Relaxed structures from a DFT study of these cases:
- bulk tetragonal (P4mm) PbTiO3; stress-free
- bulk rock-salt VN; stress-free
- a shorted capacitor of tetragonal (P4mm) PbTiO3 (001) between VN(001) electrodes; 17 cation planes thick, ending in TiO2, rock-salt VN strained to fit the film, abrupt single-domain model

They can include metastable forms, forms that only their symmetry keeps from distorting, and reference structures, such as a clean host or a free molecule. Many lattices were held, and may come from another functional. Learned potentials proposed many of the starting structures, and made any amorphous part.

A periodic stack of film and electrode (10 N, 26 O, 8 Pb, 9 Ti and 10 V atoms), relaxed in r2SCAN+rVV10 with its third lattice vector free:
63
Lattice="3.8785 0 0 0 3.8785 0 0 0 45.7865" pbc="T T T"
Pb 0 0 0.009
O 1.939 0 1.658
O 0 1.939 1.658
Ti 1.939 1.939 1.959
O 1.939 1.939 3.748
Pb 0 0 4.136
O 1.939 0 5.776
O 0 1.939 5.776
Ti 1.939 1.939 6.071
O 1.939 1.939 7.861
Pb 0 0 8.25
O 1.939 0 9.89
O 0 1.939 9.89
Ti 1.939 1.939 10.185
O 1.939 1.939 11.975
Pb 0 0 12.363
O 1.939 0 14.004
O 0 1.939 14.004
Ti 1.939 1.939 14.298
O 1.939 1.939 16.09
Pb 0 0 16.474
O 1.939 0 18.117
O 0 1.939 18.117
Ti 1.939 1.939 18.405
O 1.939 1.939 20.203
Pb 0 0 20.569
O 1.939 0 22.22
O 0 1.939 22.22
Ti 1.939 1.939 22.491
O 1.939 1.939 24.303
Pb 0 0 24.632
O 1.939 0 26.307
O 0 1.939 26.307
Ti 1.939 1.939 26.538
O 1.939 1.939 28.376
Pb 0 0 28.653
O 1.939 0 30.371
O 0 1.939 30.371
Ti 1.939 1.939 30.504
N 0 0 32.404
V 1.939 0 32.434
V 0 1.939 32.434
N 1.939 1.939 32.637
V 0 0 34.394
N 1.939 0 34.608
N 0 1.939 34.608
V 1.939 1.939 34.96
V 1.939 0 36.663
V 0 1.939 36.663
N 1.939 1.939 37.05
N 0 0 37.195
N 1.939 0 39.136
N 0 1.939 39.136
V 0 0 39.297
V 1.939 1.939 39.351
N 0 0 41.342
V 1.939 0 41.278
V 0 1.939 41.278
N 1.939 1.939 41.389
O 1.939 0 43.323
O 0 1.939 43.323
Ti 1.939 1.939 43.661
O 1.939 1.939 45.441
